Relaxed structures: Fm-3m SrF2(110) on Pm-3m KZnF3(100)

2 cells of SrF2(110) on 3 of KZnF3(100), with [1-10] along [010]; the film is strained by +4.8% and −1.2% in the plane and −1.5% along its normal. The learned potential PET-MAD placed the film on the substrate, for up to three pairs of terminations. DFT then relaxed up to 6 Å on each side of the interface, with the rest of the substrate held and the rest of the film rigid, and the same atoms of each slab alone.

The interface (81 F, 15 K, 18 Sr and 15 Zn atoms), relaxed in r2SCAN+rVV10:
129
Lattice="4.0344 0 0 0 12.1032 0 0 0 50.4" pbc="T T F"
F 2.012 2.016 7.023
F 2.012 6.05 7.023
F 2.012 10.085 7.023
K 4.032 4.032 7.192
K 4.032 8.067 7.192
K 4.032 12.101 7.192
Zn 2.014 2.017 9.016
Zn 2.014 6.051 9.016
Zn 2.014 10.085 9.016
F 2.014 0 9.06
F 4.032 2.014 9.059
F 2.014 4.034 9.06
F 4.032 6.049 9.059
F 2.014 8.069 9.06
F 4.032 10.083 9.059
F 2.016 2.016 11.046
F 2.016 6.05 11.046
F 2.016 10.085 11.046
K 4.033 4.03 11.082
K 4.033 8.065 11.082
K 4.033 12.099 11.082
F 2.017 0 13.062
F 0 2.017 13.062
Zn 2.017 2.017 13.062
F 2.017 4.034 13.062
F 0 6.052 13.062
Zn 2.017 6.052 13.062
F 2.017 8.069 13.062
F 0 10.086 13.062
Zn 2.017 10.086 13.062
K 0 0 15.079
F 2.017 2.017 15.079
K 0 4.034 15.079
F 2.017 6.052 15.079
K 0 8.069 15.079
F 2.017 10.086 15.079
F 2.017 0 17.096
F 0 2.017 17.096
Zn 2.017 2.017 17.096
F 2.017 4.034 17.096
F 0 6.052 17.096
Zn 2.017 6.052 17.096
F 2.017 8.069 17.096
F 0 10.086 17.096
Zn 2.017 10.086 17.096
K 0 0 19.113
F 2.017 2.017 19.113
K 0 4.034 19.113
F 2.017 6.052 19.113
K 0 8.069 19.113
F 2.017 10.086 19.113
F 0.001 2.006 21.097
Zn 2.018 2.001 21.107
F 2.018 4.034 21.117
F 0.001 6.059 21.108
Zn 2.018 6.064 21.108
F 2.018 8.089 21.127
F 2.018 12.075 21.119
F 0.001 10.081 21.189
Zn 2.018 10.082 21.176
K 0.002 4.02 23.041
F 2.019 1.945 23.09
F 2.019 6.112 23.099
K 0 12.07 23.14
K 0.006 8.101 23.172
F 2.019 10.082 23.267
F 2.02 4.01 24.804
F 2.02 0.05 25.108
Zn 2.02 2.096 25.097
Zn 2.021 5.951 25.081
F 0.003 6.107 25.139
F 2.021 8.036 25.118
F 0.003 1.929 25.161
Zn 2.021 10.048 25.367
F 0.004 10.197 25.489
Sr 0.004 0.341 27.129
F 2.021 1.924 27.134
F 2.021 5.54 27.088
F 2.022 10.936 27.294
Sr 0.004 7.008 27.462
F 2.021 8.238 27.681
F 0.004 2.16 29.119
Sr 2.021 3.675 29.076
F 0.004 5.224 29.177
F 0.004 11.301 29.31
F 0.004 8.342 29.519
Sr 2.021 9.782 29.462
F 2.021 2.255 31.205
F 2.021 5.162 31.22
Sr 0.004 0.75 31.26
Sr 0.004 6.684 31.321
F 2.021 8.179 31.392
F 2.021 11.36 31.357
F 0.004 2.196 33.304
Sr 2.021 3.709 33.304
F 0.004 5.222 33.304
F 0.004 8.248 33.304
Sr 2.021 9.761 33.304
F 0.004 11.274 33.304
Sr 0.004 0.683 35.316
F 2.021 2.196 35.316
F 2.021 5.222 35.316
Sr 0.004 6.735 35.316
F 2.021 8.248 35.316
F 2.021 11.274 35.316
F 0.004 2.196 37.328
Sr 2.021 3.709 37.328
F 0.004 5.222 37.328
F 0.004 8.248 37.328
Sr 2.021 9.761 37.328
F 0.004 11.274 37.328
Sr 0.004 0.683 39.312
Sr 0.004 6.735 39.312
F 2.022 2.197 39.351
F 2.022 5.22 39.352
F 2.022 8.249 39.351
F 2.022 11.271 39.352
F 0.005 2.203 41.327
F 0.005 5.217 41.328
F 0.005 8.255 41.327
F 0.005 11.268 41.328
Sr 2.02 3.71 41.441
Sr 2.02 9.762 41.441
Sr 0.004 0.683 43.2
Sr 0.004 6.735 43.2
F 2.022 2.086 43.353
F 2.023 5.334 43.359
F 2.022 8.138 43.353
F 2.023 11.385 43.359

The strained slab of Fm-3m SrF2(110) alone (36 F and 18 Sr atoms), relaxed in r2SCAN+rVV10:
54
Lattice="4.0344 0 0 0 12.1032 0 0 0 30.24" pbc="T T F"
F 2.022 2.075 7.083
F 2.023 5.323 7.077
F 2.021 8.127 7.083
F 2.021 11.376 7.077
Sr 0.003 0.673 7.235
Sr 0.004 6.724 7.235
Sr 2.021 3.699 8.995
Sr 2.018 9.751 8.992
F 0.005 2.192 9.108
F 0.003 5.206 9.108
F 0.004 8.245 9.108
F 0.003 11.258 9.107
Sr 0.003 0.672 11.123
F 2.022 2.187 11.086
F 2.02 5.208 11.084
Sr 0.003 6.724 11.123
F 2.02 8.237 11.086
F 2.02 11.26 11.085
F 0.003 2.185 13.109
Sr 2.02 3.698 13.109
F 0.003 5.211 13.109
F 0.003 8.237 13.109
Sr 2.02 9.75 13.109
F 0.003 11.263 13.109
Sr 0.003 0.672 15.12
F 2.02 2.185 15.12
F 2.02 5.211 15.12
Sr 0.003 6.724 15.12
F 2.02 8.237 15.12
F 2.02 11.263 15.12
F 0.003 2.185 17.132
Sr 2.02 3.698 17.132
F 0.003 5.211 17.132
F 0.003 8.237 17.132
Sr 2.02 9.75 17.132
F 0.003 11.263 17.132
Sr 0.003 0.673 19.117
Sr 0.003 6.724 19.117
F 2.021 2.187 19.156
F 2.021 5.209 19.156
F 2.021 8.238 19.156
F 2.021 11.261 19.156
F 0.004 2.193 21.132
F 0.004 5.206 21.133
F 0.004 8.244 21.132
F 0.004 11.258 21.133
Sr 2.02 3.7 21.245
Sr 2.02 9.751 21.245
Sr 0.003 0.673 23.004
Sr 0.003 6.724 23.004
F 2.022 2.075 23.157
F 2.023 5.323 23.163
F 2.022 8.127 23.157
F 2.023 11.374 23.163

The interface (81 F, 15 K, 18 Sr and 15 Zn atoms), relaxed in r2SCAN+rVV10:
129
Lattice="4.0344 0 0 0 12.1032 0 0 0 50.4" pbc="T T F"
F 4.028 2.02 6.901
F 2.008 4.033 6.899
F 4.028 6.055 6.901
F 2.008 8.067 6.899
F 4.028 10.089 6.901
F 2.008 12.102 6.899
Zn 2.01 2.018 6.967
Zn 2.01 6.052 6.967
Zn 2.01 10.087 6.967
K 4.029 -0.001 8.885
K 4.029 4.034 8.885
K 4.029 8.068 8.885
F 2.013 2.017 8.953
F 2.013 6.051 8.953
F 2.013 10.085 8.953
F 2.013 0.002 10.965
Zn 2.013 2.019 10.968
F 4.03 2.017 10.963
F 2.013 4.036 10.965
Zn 2.013 6.053 10.968
F 4.03 6.051 10.963
F 2.013 8.071 10.965
Zn 2.013 10.088 10.968
F 4.03 10.085 10.963
K 0 0 12.978
F 2.017 2.017 12.978
K 0 4.034 12.978
F 2.017 6.052 12.978
K 0 8.069 12.978
F 2.017 10.086 12.978
F 2.017 0 14.995
F 0 2.017 14.995
Zn 2.017 2.017 14.995
F 2.017 4.034 14.995
F 0 6.052 14.995
Zn 2.017 6.052 14.995
F 2.017 8.069 14.995
F 0 10.086 14.995
Zn 2.017 10.086 14.995
K 0 0 17.013
F 2.017 2.017 17.013
K 0 4.034 17.013
F 2.017 6.052 17.013
K 0 8.069 17.013
F 2.017 10.086 17.013
F 2.017 0 19.03
F 0 2.017 19.03
Zn 2.017 2.017 19.03
F 2.017 4.034 19.03
F 0 6.052 19.03
Zn 2.017 6.052 19.03
F 2.017 8.069 19.03
F 0 10.086 19.03
Zn 2.017 10.086 19.03
F 2.02 2.024 20.997
K 0.003 4.067 20.991
K 0.006 12.069 20.986
F 2.021 6.128 21.075
K 4.032 8.068 21.078
F 2.02 10.007 21.072
F 0.004 2.02 22.873
F 2.021 4.058 22.934
F 2.021 12.086 22.915
Zn 2.021 2.02 22.977
F 0.006 6.081 23.105
Zn 2.023 6.061 23.134
F 0.006 10.06 23.104
Zn 2.023 10.09 23.129
F 2.026 8.076 23.301
K 0.005 0.168 24.777
K 0.007 3.859 24.793
F 2.022 2.008 24.926
F 2.025 5.795 25.159
K 0.015 8.088 25.207
F 2.026 10.372 25.152
F 0.013 0.369 27.375
F 0.013 3.752 27.385
F 0.011 6.623 27.439
F 0.011 9.604 27.431
Sr 2.028 5.189 27.546
Sr 2.029 11.041 27.534
Sr 0.012 2.063 29.299
F 2.03 0.556 29.403
F 2.03 3.571 29.411
Sr 0.007 8.12 29.433
F 2.029 6.633 29.485
F 2.028 9.606 29.481
F 0.013 0.57 31.404
F 0.013 3.559 31.404
F 0.013 6.584 31.443
F 0.013 9.651 31.443
Sr 2.028 5.067 31.454
Sr 2.028 11.167 31.451
F 2.03 0.553 33.447
Sr 0.013 2.066 33.447
F 2.03 3.579 33.447
F 2.03 6.605 33.447
Sr 0.013 8.118 33.447
F 2.03 9.631 33.447
F 0.013 0.553 35.458
F 0.013 3.579 35.458
Sr 2.03 5.092 35.458
F 0.013 6.605 35.458
F 0.013 9.631 35.458
Sr 2.03 11.144 35.458
F 2.03 0.553 37.47
Sr 0.013 2.066 37.47
F 2.03 3.579 37.47
F 2.03 6.605 37.47
Sr 0.013 8.118 37.47
F 2.03 9.631 37.47
F 0.013 0.555 39.494
F 0.013 3.577 39.495
Sr 2.03 5.092 39.455
F 0.013 6.606 39.494
F 0.013 9.629 39.495
Sr 2.03 11.144 39.455
F 2.031 0.561 41.47
F 2.031 3.574 41.471
F 2.031 6.612 41.47
F 2.031 9.626 41.471
Sr 0.012 2.068 41.584
Sr 0.012 8.119 41.584
Sr 2.03 5.092 43.343
Sr 2.03 11.144 43.343
F 0.014 0.444 43.495
F 0.015 3.691 43.501
F 0.014 6.495 43.495
F 0.015 9.742 43.501
